Relaxed structures from a DFT study of Ru(dmpd) adsorbed on Ru(0001)

They can include metastable forms and reference structures, such as a clean host or a free molecule. Learned potentials proposed many of the starting structures, and made any amorphous part.

A slab (C7H11Ru65), relaxed in rev-vdW-DF2 with the first 32 atoms held:
83
Lattice="10.8425 0 0 -5.4212 9.3898 0 0 0 25" pbc="T T F"
Ru 0 1.565 6
Ru 2.711 1.565 6
Ru 5.421 1.565 6
Ru 8.132 1.565 6
Ru -1.355 3.912 6
Ru 1.355 3.912 6
Ru 4.066 3.912 6
Ru 6.777 3.912 6
Ru -2.711 6.26 6
Ru 0 6.26 6
Ru 2.711 6.26 6
Ru 5.421 6.26 6
Ru -4.066 8.607 6
Ru -1.355 8.607 6
Ru 1.355 8.607 6
Ru 4.066 8.607 6
Ru 1.355 0.783 8.138
Ru 4.066 0.783 8.138
Ru 6.777 0.783 8.138
Ru 9.487 0.783 8.138
Ru 0 3.13 8.138
Ru 2.711 3.13 8.138
Ru 5.421 3.13 8.138
Ru 8.132 3.13 8.138
Ru -1.355 5.477 8.138
Ru 1.355 5.477 8.138
Ru 4.066 5.477 8.138
Ru 6.777 5.477 8.138
Ru -2.711 7.825 8.138
Ru 0 7.825 8.138
Ru 2.711 7.825 8.138
Ru 5.421 7.825 8.138
Ru 0.011 1.561 10.259
Ru 2.718 1.552 10.267
Ru 5.428 1.555 10.251
Ru 8.134 1.566 10.26
Ru -1.349 3.905 10.274
Ru 1.362 3.904 10.258
Ru 4.073 3.926 10.275
Ru 6.786 3.904 10.256
Ru 5.412 6.248 10.276
Ru -2.703 6.254 10.284
Ru 0.012 6.252 10.269
Ru 2.711 6.264 10.257
Ru -4.049 8.605 10.272
Ru -1.351 8.598 10.29
Ru 1.365 8.601 10.265
Ru 4.082 8.599 10.254
Ru 4.075 0.742 12.326
Ru 1.343 0.773 12.323
Ru 6.805 0.763 12.318
Ru 9.493 0.797 12.324
Ru -0.007 3.118 12.333
Ru 2.693 3.1 12.346
Ru 8.158 3.119 12.323
Ru -1.326 5.469 12.336
Ru 6.769 5.488 12.348
Ru -2.695 7.815 12.33
Ru 0.01 7.816 12.349
Ru 5.445 7.874 12.327
Ru 5.397 3.092 12.398
Ru 1.268 5.4 12.378
Ru 4.172 5.455 12.44
Ru 2.718 7.973 12.38
C 4.145 2.705 14.206
Ru 2.517 6.379 14.165
H 3.118 3.186 14.303
C 5.223 5.027 14.313
H 6.3 5.411 14.358
C 5.287 3.545 14.501
H 4.141 1.711 14.682
H 5.674 7.663 14.661
H 7.332 3.478 15.218
C 4.424 5.946 15.183
H 6.464 1.927 15.346
C 6.353 3.018 15.433
C 5.096 7.257 15.521
H 4.384 8.032 15.838
H 3.014 4.498 16.039
C 3.32 5.547 15.991
H 5.824 7.096 16.337
H 6.088 3.261 16.48
H 3.081 6.138 16.882

A slab (C7H11Ru65), relaxed in rev-vdW-DF2 with the first 32 atoms held:
83
Lattice="10.8425 0 0 -5.4212 9.3898 0 0 0 25" pbc="T T F"
Ru 0 1.565 6
Ru 2.711 1.565 6
Ru 5.421 1.565 6
Ru 8.132 1.565 6
Ru -1.355 3.912 6
Ru 1.355 3.912 6
Ru 4.066 3.912 6
Ru 6.777 3.912 6
Ru -2.711 6.26 6
Ru 0 6.26 6
Ru 2.711 6.26 6
Ru 5.421 6.26 6
Ru -4.066 8.607 6
Ru -1.355 8.607 6
Ru 1.355 8.607 6
Ru 4.066 8.607 6
Ru 1.355 0.783 8.138
Ru 4.066 0.783 8.138
Ru 6.777 0.783 8.138
Ru 9.487 0.783 8.138
Ru 0 3.13 8.138
Ru 2.711 3.13 8.138
Ru 5.421 3.13 8.138
Ru 8.132 3.13 8.138
Ru -1.355 5.477 8.138
Ru 1.355 5.477 8.138
Ru 4.066 5.477 8.138
Ru 6.777 5.477 8.138
Ru -2.711 7.825 8.138
Ru 0 7.825 8.138
Ru 2.711 7.825 8.138
Ru 5.421 7.825 8.138
Ru 8.139 1.541 10.244
Ru 0.026 6.262 10.241
Ru -0.004 1.563 10.264
Ru 2.711 1.566 10.266
Ru 5.42 1.561 10.275
Ru -1.361 3.913 10.28
Ru 1.351 3.914 10.271
Ru 4.063 3.91 10.264
Ru 6.783 3.906 10.254
Ru 5.444 6.243 10.295
Ru -2.715 6.257 10.264
Ru 2.716 6.263 10.276
Ru -4.062 8.6 10.267
Ru -1.358 8.61 10.27
Ru 1.364 8.609 10.256
Ru 4.076 8.594 10.282
Ru 1.338 0.808 12.33
Ru 4.056 0.779 12.325
Ru 6.782 0.773 12.327
Ru 9.485 0.769 12.329
Ru 8.01 3.006 12.327
Ru 2.655 3.115 12.327
Ru 1.36 5.483 12.333
Ru -1.306 5.669 12.335
Ru 0.013 7.842 12.326
Ru 2.693 7.84 12.329
Ru -2.704 7.856 12.335
Ru 5.43 7.866 12.335
Ru 0.074 3.079 12.391
Ru 5.397 3.107 12.354
Ru 4.047 5.465 12.356
Ru 6.768 5.468 12.544
Ru -1.648 4.196 14.063
C 5.356 4.805 14.142
H 5.311 3.719 14.433
H 4.333 5.266 14.351
C 6.452 5.559 14.762
H 5.249 7.361 14.776
C 6.107 6.922 15.324
H -1.883 7.196 15.287
H -3.911 7.641 15.271
C 7.494 4.739 15.39
H 7.194 3.697 15.578
C -2.109 5.144 15.989
C -1.166 4.094 16.201
C -1.673 6.575 16.171
H -1.512 3.073 16.402
H -0.592 6.623 16.358
H 5.803 6.827 16.384
H -0.172 4.335 16.578
H -2.192 7.023 17.035

A slab (C7H11Ru65), relaxed in rev-vdW-DF2 with the first 32 atoms held:
83
Lattice="10.8425 0 0 -5.4212 9.3898 0 0 0 25" pbc="T T F"
Ru 0 1.565 6
Ru 2.711 1.565 6
Ru 5.421 1.565 6
Ru 8.132 1.565 6
Ru -1.355 3.912 6
Ru 1.355 3.912 6
Ru 4.066 3.912 6
Ru 6.777 3.912 6
Ru -2.711 6.26 6
Ru 0 6.26 6
Ru 2.711 6.26 6
Ru 5.421 6.26 6
Ru -4.066 8.607 6
Ru -1.355 8.607 6
Ru 1.355 8.607 6
Ru 4.066 8.607 6
Ru 1.355 0.783 8.138
Ru 4.066 0.783 8.138
Ru 6.777 0.783 8.138
Ru 9.487 0.783 8.138
Ru 0 3.13 8.138
Ru 2.711 3.13 8.138
Ru 5.421 3.13 8.138
Ru 8.132 3.13 8.138
Ru -1.355 5.477 8.138
Ru 1.355 5.477 8.138
Ru 4.066 5.477 8.138
Ru 6.777 5.477 8.138
Ru -2.711 7.825 8.138
Ru 0 7.825 8.138
Ru 2.711 7.825 8.138
Ru 5.421 7.825 8.138
Ru -0.004 6.263 10.242
Ru 0.006 1.565 10.265
Ru 2.718 1.56 10.283
Ru 5.42 1.558 10.263
Ru 8.141 1.562 10.264
Ru -1.342 3.902 10.273
Ru 1.361 3.904 10.255
Ru 4.062 3.905 10.275
Ru 6.785 3.907 10.271
Ru -2.703 6.257 10.268
Ru 2.717 6.254 10.275
Ru 5.427 6.259 10.263
Ru -4.053 8.597 10.281
Ru -1.35 8.611 10.274
Ru 1.363 8.598 10.27
Ru 4.076 8.604 10.261
Ru 1.359 0.736 12.348
Ru 4.115 0.765 12.324
Ru 6.779 0.775 12.335
Ru 9.455 0.765 12.318
Ru 5.448 3.124 12.331
Ru 8.12 3.126 12.322
Ru -1.354 5.493 12.321
Ru 6.761 5.483 12.325
Ru -2.691 7.792 12.328
Ru -0.001 7.835 12.341
Ru 5.418 7.806 12.328
Ru -0.013 3.148 12.409
Ru 2.723 3.116 12.408
Ru 4.195 5.42 12.369
Ru 1.243 5.454 12.355
Ru 2.726 7.972 12.383
Ru 2.592 6.112 14.089
H 1.736 0.369 14.24
C 1.228 2.543 14.621
C 0.011 3.289 14.616
C 2.595 3.043 14.668
H 3.312 2.221 14.818
H 0.029 4.355 14.837
H 0.06 0.717 14.908
C 1.1 1.067 14.896
H 5.164 3.739 14.943
H -0.876 2.769 14.991
C 3.087 4.259 15.35
C 4.545 4.173 15.748
H 1.568 0.832 15.871
C 2.277 5.23 16.011
H 4.967 5.156 15.998
H 1.212 5.069 16.181
H 4.641 3.52 16.635
H 2.772 5.844 16.773

A slab (C7H11Ru65), relaxed in rev-vdW-DF2 with the first 32 atoms held:
83
Lattice="10.8425 0 0 -5.4212 9.3898 0 0 0 25" pbc="T T F"
Ru 0 1.565 6
Ru 2.711 1.565 6
Ru 5.421 1.565 6
Ru 8.132 1.565 6
Ru -1.355 3.912 6
Ru 1.355 3.912 6
Ru 4.066 3.912 6
Ru 6.777 3.912 6
Ru -2.711 6.26 6
Ru 0 6.26 6
Ru 2.711 6.26 6
Ru 5.421 6.26 6
Ru -4.066 8.607 6
Ru -1.355 8.607 6
Ru 1.355 8.607 6
Ru 4.066 8.607 6
Ru 1.355 0.783 8.138
Ru 4.066 0.783 8.138
Ru 6.777 0.783 8.138
Ru 9.487 0.783 8.138
Ru 0 3.13 8.138
Ru 2.711 3.13 8.138
Ru 5.421 3.13 8.138
Ru 8.132 3.13 8.138
Ru -1.355 5.477 8.138
Ru 1.355 5.477 8.138
Ru 4.066 5.477 8.138
Ru 6.777 5.477 8.138
Ru -2.711 7.825 8.138
Ru 0 7.825 8.138
Ru 2.711 7.825 8.138
Ru 5.421 7.825 8.138
Ru -1.354 3.888 10.241
Ru 2.725 6.251 10.232
Ru -4.076 8.611 10.25
Ru 0.006 1.567 10.268
Ru 2.716 1.575 10.268
Ru 5.441 1.568 10.278
Ru 8.132 1.555 10.284
Ru 1.358 3.901 10.263
Ru 4.077 3.917 10.272
Ru 6.788 3.919 10.27
Ru -2.697 6.262 10.271
Ru -0.001 6.264 10.275
Ru 5.43 6.256 10.275
Ru -1.354 8.606 10.267
Ru 1.354 8.596 10.284
Ru 4.059 8.611 10.27
Ru 1.355 0.774 12.323
Ru 4.041 0.846 12.325
Ru 9.517 0.806 12.326
Ru -0.003 3.134 12.328
Ru 2.717 3.127 12.318
Ru 8.134 3.129 12.334
Ru 5.434 3.174 12.331
Ru -1.231 5.365 12.341
Ru 1.371 5.462 12.345
Ru 4.119 5.47 12.338
Ru 5.431 7.838 12.321
Ru -2.749 7.996 12.346
Ru 6.776 0.794 12.353
Ru 6.731 5.447 12.391
Ru 2.732 7.819 12.409
Ru -0.065 7.891 12.54
Ru -2.185 6.498 14.084
C 2.44 6.481 14.176
H 1.501 5.834 14.276
H 6.605 0.314 14.438
C 0.998 8.59 14.372
C 2.292 7.883 14.517
H 4.421 0.968 14.622
H 3.291 5.963 14.649
C -0.299 8.3 14.953
C 4.304 0.125 15.338
H 8.799 0.21 15.276
H 4.297 8.076 15.323
H -2.188 9.292 15.427
C -0.731 7.047 15.54
C 3.296 8.515 15.454
H 0.009 6.246 15.65
H 4.672 0.505 16.31
H -1.354 7.174 16.443
H 2.98 8.364 16.503

A slab (C7H11Ru65), relaxed in rev-vdW-DF2 with the first 32 atoms held:
83
Lattice="10.8425 0 0 -5.4212 9.3898 0 0 0 25" pbc="T T F"
Ru 0 1.565 6
Ru 2.711 1.565 6
Ru 5.421 1.565 6
Ru 8.132 1.565 6
Ru -1.355 3.912 6
Ru 1.355 3.912 6
Ru 4.066 3.912 6
Ru 6.777 3.912 6
Ru -2.711 6.26 6
Ru 0 6.26 6
Ru 2.711 6.26 6
Ru 5.421 6.26 6
Ru -4.066 8.607 6
Ru -1.355 8.607 6
Ru 1.355 8.607 6
Ru 4.066 8.607 6
Ru 1.355 0.783 8.138
Ru 4.066 0.783 8.138
Ru 6.777 0.783 8.138
Ru 9.487 0.783 8.138
Ru 0 3.13 8.138
Ru 2.711 3.13 8.138
Ru 5.421 3.13 8.138
Ru 8.132 3.13 8.138
Ru -1.355 5.477 8.138
Ru 1.355 5.477 8.138
Ru 4.066 5.477 8.138
Ru 6.777 5.477 8.138
Ru -2.711 7.825 8.138
Ru 0 7.825 8.138
Ru 2.711 7.825 8.138
Ru 5.421 7.825 8.138
Ru 4.066 3.92 10.247
Ru 5.44 1.543 10.272
Ru 0.004 1.558 10.269
Ru 2.721 1.559 10.271
Ru 8.126 1.566 10.261
Ru -1.347 3.914 10.256
Ru 1.356 3.906 10.263
Ru 6.786 3.909 10.278
Ru 2.714 6.248 10.277
Ru -2.694 6.255 10.255
Ru 0.017 6.263 10.271
Ru 5.433 6.257 10.275
Ru -4.065 8.606 10.263
Ru -1.343 8.602 10.266
Ru 1.36 8.612 10.285
Ru 4.063 8.611 10.266
Ru 1.391 0.789 12.318
Ru 4.055 0.756 12.339
Ru -0.025 3.148 12.321
Ru 2.706 3.128 12.327
Ru 5.264 3.059 12.347
Ru 1.347 5.426 12.323
Ru -1.329 5.497 12.334
Ru 4.094 5.459 12.335
Ru -2.713 7.816 12.333
Ru -0.043 7.821 12.327
Ru 2.714 7.775 12.343
Ru 5.439 7.804 12.321
Ru 9.523 0.776 12.375
Ru 8.249 3.107 12.357
Ru 6.8 5.618 12.378
Ru 6.799 0.796 12.469
Ru 6.556 3.813 14.072
H 2.935 7.237 14.183
C 9.604 0.377 14.505
C 8.19 0.073 14.635
H 4.842 8.924 14.764
C 7.135 1.004 14.871
H 9.977 1.312 14.92
H 1.363 7.809 14.943
C 2.437 8.017 14.874
H 6.159 0.539 15.058
H -1.5 3.044 15.411
C 7.262 2.334 15.502
H 2.926 7.697 15.815
H 5.094 2.43 15.863
C 6.048 2.959 15.951
C 8.552 2.816 16.141
H 8.359 3.741 16.703
H 6.103 3.683 16.77
H 8.939 2.065 16.852
